Relaxed surfaces of Li3Ga3SiTe4Se4 (P2)

Miller indices refer to the conventional cell with roughly a = 6.0 Å, b = 10.7 Å, c = 6.2 Å, beta = 89.3°. A slab's termination, or an adsorbate's site, needn't be the most stable one. Unless it was free, the lattice is the bulk crystal's, which may come from another functional.

A (110) slab (6 Ga, 6 Li, 8 Se, 2 Si and 8 Te atoms), relaxed in r2SCAN+rVV10 with the first 11 atoms held:
30
Lattice="6.2523 0 0 -0.0693 12.2752 0 0 0 24.2315" pbc="T T F"
Se 4.444 3.219 10.49
Se 1.248 9.557 10.607
Ga 3.091 1.32 11.162
Ga 6.183 7.606 11.245
Te 4.549 11.568 11.758
Te 1.524 5.654 11.877
Li 6.218 3.455 12.354
Se 1.739 1.744 13.132
Se 4.866 8.086 13.241
Li -0.069 12.273 13.85
Li 3.091 6.423 14.011
Se 1.788 4.642 7.808
Li 0.453 6.648 7.855
Se 5.074 10.844 7.86
Li 0.064 3.07 8.718
Te 1.554 0.775 9.148
Te 4.488 7.183 9.319
Li 3.366 9.809 9.277
Si 6.11 11.21 9.737
Ga 2.985 5.047 9.757
Te 1.516 10.06 14.233
Te 4.539 4.15 14.426
Ga 3.067 2.052 15.113
Si -0.032 8.226 15.07
Ga 3.472 10.532 15.782
Se 4.593 0.335 15.876
Ga 0.321 4.424 15.879
Se 1.348 6.58 15.931
Te 4.759 8.705 17.044
Te 1.557 2.641 17.15

A (100) slab (12 Ga, 12 Li, 16 Se, 4 Si and 16 Te atoms), relaxed in r2SCAN+rVV10 with the first 22 atoms held:
60
Lattice="6.2523 0 0 0 21.437 0 0 0 26.2259" pbc="T T F"
Se 1.809 1.172 11.635
Te 4.728 3.975 11.61
Se 1.386 6.763 11.605
Te 4.687 9.08 11.63
Se 1.809 11.891 11.635
Te 4.728 14.693 11.61
Se 1.386 17.482 11.605
Te 4.687 19.799 11.63
Ga 3.195 2.513 13.113
Ga 0.069 5.371 13.113
Li 0.069 10.716 13.113
Ga 3.195 13.232 13.113
Ga 0.069 16.089 13.113
Li 0.069 21.435 13.113
Se 4.582 1.172 14.591
Te 1.663 3.975 14.616
Se 5.004 6.763 14.621
Te 1.703 9.08 14.596
Se 4.582 11.891 14.591
Te 1.663 14.693 14.616
Se 5.004 17.482 14.621
Te 1.703 19.799 14.596
Li 5.099 20.186 7.882
Te 2.084 3.433 8.339
Te 1.353 15.072 8.278
Se 4.429 1.152 8.51
Ga 3.106 13.459 8.536
Se 5.087 17.507 8.525
Ga 0.297 5.057 8.561
Se 4.962 6.762 8.635
Te 1.534 9.197 8.565
Se 4.627 11.771 8.625
Te 1.588 19.887 8.655
Li 0.061 2.053 9.945
Li 3.175 16.627 9.959
Li 3.071 5.501 10.079
Si 0.059 7.943 10.148
Ga 3.144 10.51 10.148
Li 0.188 13.173 10.071
Si 0.011 18.555 10.103
Ga 3.218 21.362 10.105
Si 0.128 7.836 16.123
Ga 3.173 10.643 16.121
Li 3.32 16.22 16.146
Si 0.08 18.661 16.078
Ga 3.247 21.228 16.078
Li 6.203 2.455 16.155
Li 3.216 5.908 16.267
Li 0.077 12.771 16.281
Se 1.764 1.053 17.601
Te 4.803 9.169 17.571
Se 1.429 17.48 17.591
Ga 3.285 2.741 17.69
Se 1.304 6.789 17.701
Se 1.961 11.87 17.716
Ga 6.094 15.775 17.665
Te 4.857 19.916 17.661
Te 5.038 4.353 17.948
Te 4.306 14.152 17.886
Li 1.292 9.467 18.344

A (110) slab (12 Ga, 12 Li, 16 Se, 4 Si and 16 Te atoms), relaxed in r2SCAN+rVV10 with the first 24 atoms held:
60
Lattice="12.2754 0 0 0.0706 12.5043 0 0 0 24.7084" pbc="T T F"
Ga 7.606 0.026 10.467
Ga 7.641 6.279 10.467
Te 11.577 1.638 10.98
Te 11.612 7.89 10.98
Te 5.681 4.696 11.1
Te 5.716 10.948 11.1
Li 3.455 0.015 11.576
Li 3.491 6.267 11.576
Se 1.77 4.503 12.354
Se 1.805 10.755 12.354
Se 8.094 1.341 12.463
Se 8.129 7.593 12.463
Li 12.273 0 13.073
Li 12.309 6.252 13.073
Li 6.441 3.124 13.233
Li 6.476 9.377 13.233
Te 10.148 4.63 13.57
Te 10.183 10.882 13.57
Te 4.212 1.57 13.698
Te 4.248 7.822 13.698
Ga 2.212 3.114 14.299
Si 8.358 6.24 14.294
Ga 2.248 9.366 14.299
Si 8.394 12.492 14.294
Se 4.434 4.132 7.002
Se 11.018 1.322 7.134
Se 10.718 7.343 7.116
Li 2.535 2.525 7.316
Li 3.27 6.06 7.936
Li 9.453 2.907 8.282
Te 0.924 11.063 8.348
Te 0.85 4.831 8.445
Te 7.221 7.807 8.383
Li 9.758 9.237 8.376
Te 7.032 1.51 8.462
Si 11.253 0.143 8.951
Ga 5.075 3.148 9.004
Si 11.155 6.342 8.992
Ga 5.334 8.942 9.598
Se 3.172 1.735 9.738
Se 3.193 7.994 9.673
Se 9.581 4.928 9.939
Se 9.667 11.269 9.858
Ga 1.281 9.47 10.312
Ga 1.326 3.129 10.362
Se 0.409 7.955 14.966
Se 0.362 1.67 15.066
Ga 10.527 2.717 15.144
Se 6.712 4.812 15.152
Ga 4.564 5.789 15.162
Se 6.76 11.073 15.182
Ga 4.642 12.091 15.196
Ga 10.727 9.372 15.66
Te 8.83 7.65 16.274
Te 8.738 1.385 16.355
Te 2.772 4.545 16.416
Te 2.809 10.859 16.428
Li 0.265 12.111 16.608
Li 0.644 8.512 17.391
Se 11.327 10.315 17.725

A (011) slab (6 Ga, 6 Li, 8 Se, 2 Si and 8 Te atoms), relaxed in r2SCAN+rVV10 with the first 11 atoms held:
30
Lattice="5.9833 0 0 0.0724 12.4085 0 0 0 24.1052" pbc="T T F"
Li 5.983 9.261 10.421
Li 2.955 2.772 10.587
Te 1.502 11.489 10.994
Te 4.462 5.031 11.064
Li 2.992 7.283 11.575
Se 4.525 9.131 12.53
Se 1.493 2.744 12.677
Ga 3.028 10.97 13.043
Ga 5.983 4.619 13.129
Te 4.481 0.601 13.601
Te 1.522 6.619 13.786
Se 4.457 5.86 7.114
Se 1.568 11.972 7.208
Te 4.491 9.761 8.095
Te 1.548 3.458 8.152
Ga 3.272 7.51 8.205
Ga 0.301 1.275 8.328
Ga 5.917 5.336 8.962
Si 2.966 11.579 8.96
Se 4.312 0.9 9.548
Se 1.363 7.306 9.509
Si 2.941 2.453 14.482
Ga 5.896 8.594 14.478
Se 1.436 10.51 14.797
Se 4.539 4.06 14.958
Li 0.294 0.281 15.627
Li 3.346 6.06 15.852
Te 1.909 2.155 16.645
Li 2.632 9.47 16.658
Te 4.913 8.154 16.784

A (10-1) slab (9 Ga, 9 Li, 12 Se, 3 Si and 12 Te atoms), relaxed in r2SCAN+rVV10 with the first 15 atoms held:
45
Lattice="8.7039 0 0 0 10.7185 0 0 0 25.1983" pbc="T T F"
Te 6.369 9.08 11.428
Te 1.972 3.975 11.477
Te 6.354 3.975 11.47
Ga 4.163 5.371 11.474
Li 8.515 5.686 11.474
Te 1.956 9.08 11.519
Ga 8.515 10.56 11.474
Li 4.163 10.716 11.474
Se 8.573 1.172 13.502
Se 4.243 6.763 13.474
Li 6.244 2.287 13.622
Ga 1.892 2.513 13.622
Si 6.244 7.862 13.622
Se 3.916 1.172 13.743
Se 8.246 6.763 13.771
Te 6.389 9.081 6.395
Te 2.264 3.864 6.678
Te 6.652 3.865 7.086
Te 2.216 9.11 7.191
Li 4.364 5.525 7.303
Li 8.413 10.419 7.495
Ga 0.255 4.894 7.637
Ga 4.602 10.116 7.659
Li 2.132 2.437 9.072
Se 0.02 6.749 9.135
Se 4.413 1.177 9.232
Ga 6.446 2.524 9.301
Si 2.041 7.835 9.339
Se 8.491 1.218 9.482
Se 4.063 6.774 9.481
Te 1.768 9.113 15.587
Te 1.834 4.03 15.739
Li 8.283 0.042 15.842
Te 6.058 4.04 15.842
Ga 8.303 5.357 15.76
Te 6.11 9.038 15.825
Ga 3.975 10.525 15.754
Li 3.994 5.918 15.954
Si 1.799 7.478 17.429
Ga 6.228 2.041 17.45
Se 4.087 1.047 17.815
Li 1.653 2.188 17.767
Se 8.48 6.643 17.828
Se 8.134 1.047 18.152
Se 3.602 6.865 18.36

A (10-1) slab (18 Ga, 18 Li, 24 Se, 6 Si and 24 Te atoms), relaxed in r2SCAN+rVV10:
90
Lattice="8.7039 0 0 0 21.437 0 0 0 27.245" pbc="T T F"
Te 6.164 19.386 6.547
Te 2.419 15.087 6.725
Te 6.65 14.818 7.09
Li 4.612 16.783 7.309
Te 1.9 20.014 7.458
Ga 0.247 15.743 7.614
Ga 4.398 20.523 7.757
Se 0.184 6.928 8.81
Li 7.556 19.719 8.818
Li 2.361 13.204 8.859
Se 4.482 11.869 8.974
Se 4.259 1.056 9.212
Ga 6.331 13.233 9.193
Se 3.987 6.741 9.292
Se 8.523 12.137 9.371
Se 0.009 17.478 9.389
Se 8.267 0.808 9.501
Li 1.856 2.038 9.483
Si 1.971 18.636 9.556
Si 1.973 7.634 9.712
Se 4.029 17.688 9.688
Ga 6.29 2.01 9.897
Li 8.575 5.876 11.121
Li 4.27 11.056 11.249
Te 6.387 4.088 11.311
Ga 4.121 5.439 11.312
Te 6.375 9.229 11.251
Ga 8.497 10.777 11.295
Te 1.963 3.983 11.443
Te 1.995 14.779 11.4
Te 6.354 14.823 11.38
Te 2.031 9.341 11.462
Li 4.038 0 11.647
Ga 4.178 16.152 11.629
Li 8.51 16.404 11.688
Te 6.312 19.882 11.691
Te 1.898 19.795 11.796
Ga 8.493 21.291 11.808
Se 4.292 6.812 13.303
Si 6.315 7.898 13.358
Se 8.274 6.751 13.534
Se 8.57 11.994 13.457
Li 6.304 13.243 13.548
Ga 1.858 13.356 13.538
Se 8.526 1.395 13.615
Se 3.963 12.113 13.63
Li 6.185 2.524 13.697
Ga 1.927 2.637 13.707
Se 4.215 17.47 13.711
Se 3.919 1.275 13.788
Se 8.197 17.53 13.941
Si 6.173 18.616 13.886
Te 1.887 9.076 15.449
Ga 3.996 10.572 15.437
Ga 8.311 5.433 15.616
Li 3.978 5.686 15.557
Te 6.177 9.164 15.554
Li 8.451 10.719 15.598
Te 1.79 4.06 15.845
Te 1.822 14.701 15.802
Te 1.754 20.059 15.783
Te 6.134 4.104 15.865
Te 6.101 14.807 15.934
Ga 8.368 16.157 15.933
Ga 3.992 0.059 15.95
Li 8.218 0.338 15.996
Te 6.114 19.948 15.994
Li 3.913 16.595 16.124
Ga 6.199 12.728 17.348
Si 1.812 18.353 17.533
Se 8.46 6.97 17.557
Si 1.814 7.918 17.689
Se 4.222 11.527 17.744
Li 1.929 12.756 17.762
Se 3.965 1.418 17.874
Se 3.776 6.759 17.856
Se 8.23 11.774 18.033
Se 8.502 17.46 17.952
Ga 6.158 2.515 18.052
Se 8.007 1.151 18.271
Li 1.424 2.486 18.386
Li 4.933 9 18.427
Se 3.6 17.647 18.435
Ga 8.091 9.804 19.488
Ga 3.538 5.025 19.631
Te 1.884 9.295 19.787
Li 7.876 6.065 19.936
Te 5.839 4.099 20.155
Te 1.366 4.368 20.52
Te 6.324 8.668 20.698

A (101) slab (18 Ga, 18 Li, 24 Se, 6 Si and 24 Te atoms), relaxed in r2SCAN+rVV10:
90
Lattice="8.6038 0 0 0 21.437 0 0 0 27.3603" pbc="T T F"
Te 4.236 14.965 6.63
Te 8.47 19.803 6.823
Te 8.481 15.102 7.138
Te 4.154 19.91 7.207
Ga 6.218 14.027 7.718
Li 2.187 13.71 7.785
Si 1.889 19.146 7.776
Li 4.512 17.228 8.251
Se 2.076 6.39 8.904
Se 6.581 12.042 9.037
Se 6.351 1.316 9.099
Li 8.48 21.413 9.215
Li 4.233 5.16 9.354
Se 6.688 6.49 9.438
Ga 0.109 16.305 9.422
Se 2.146 17.615 9.402
Ga 4.5 21.407 9.423
Se 2.303 11.894 9.509
Se 2.311 1.063 9.6
Ga 4.516 11.203 9.658
Ga 0.26 5.429 9.836
Se 6.642 17.506 9.753
Li 2.201 7.55 11.152
Te 4.473 9.13 11.189
Te 0.009 9.265 11.158
Si 6.619 7.757 11.339
Te 4.347 14.888 11.352
Li 6.563 1.891 11.473
Li 6.559 13.198 11.452
Ga 2.306 13.31 11.54
Te 0.149 14.738 11.505
Ga 2.297 2.298 11.621
Te 4.479 3.719 11.632
Te 4.368 19.829 11.575
Te 0.074 3.708 11.677
Si 6.551 18.657 11.718
Te 0.149 19.835 11.714
Se 6.474 6.802 13.399
Se 2.232 11.805 13.421
Ga 0.172 10.518 13.464
Li 4.509 10.65 13.565
Se 6.758 11.847 13.595
Ga 4.515 5.295 13.67
Li 0.129 5.63 13.687
Se 2.486 6.681 13.677
Ga 4.472 16.014 13.69
Li 0.254 16.349 13.673
Se 6.501 17.4 13.684
Se 2.228 1.129 13.765
Li 4.477 21.368 13.795
Se 6.754 1.086 13.939
Ga 0.21 21.236 13.896
Se 2.513 17.52 13.961
Si 2.435 7.938 15.642
Te 0.233 9.117 15.647
Ga 6.689 13.017 15.739
Te 0.309 14.427 15.683
Te 4.507 14.437 15.728
Ga 6.68 2.591 15.82
Te 4.618 9.111 15.785
Li 2.427 2.48 15.908
Te 0.234 4.02 15.855
Li 2.423 12.609 15.887
Te 4.639 4.17 16.008
Si 2.367 18.475 16.021
Li 6.786 18.268 16.209
Te 4.513 19.848 16.171
Te 0.373 19.983 16.202
Ga 0.123 16.148 17.525
Se 2.344 6.788 17.607
Ga 4.47 0.484 17.703
Se 6.675 11.782 17.76
Se 6.683 1.176 17.852
Ga 0.274 5.587 17.938
Ga 4.486 10.688 17.938
Se 2.298 17.208 17.922
Se 6.841 6.896 17.958
Li 4.753 15.879 18.006
Li 0.506 10.695 18.145
Se 2.406 1.324 18.324
Se 2.635 12.034 18.261
Se 6.91 17.108 18.457
Li 4.475 6.509 19.11
Li 6.8 2.992 19.575
Ga 2.768 3.309 19.642
Si 7.098 8.427 19.584
Te 0.505 4.383 20.222
Te 4.832 9.192 20.153
Te 0.516 9.085 20.537
Te 4.75 4.247 20.731
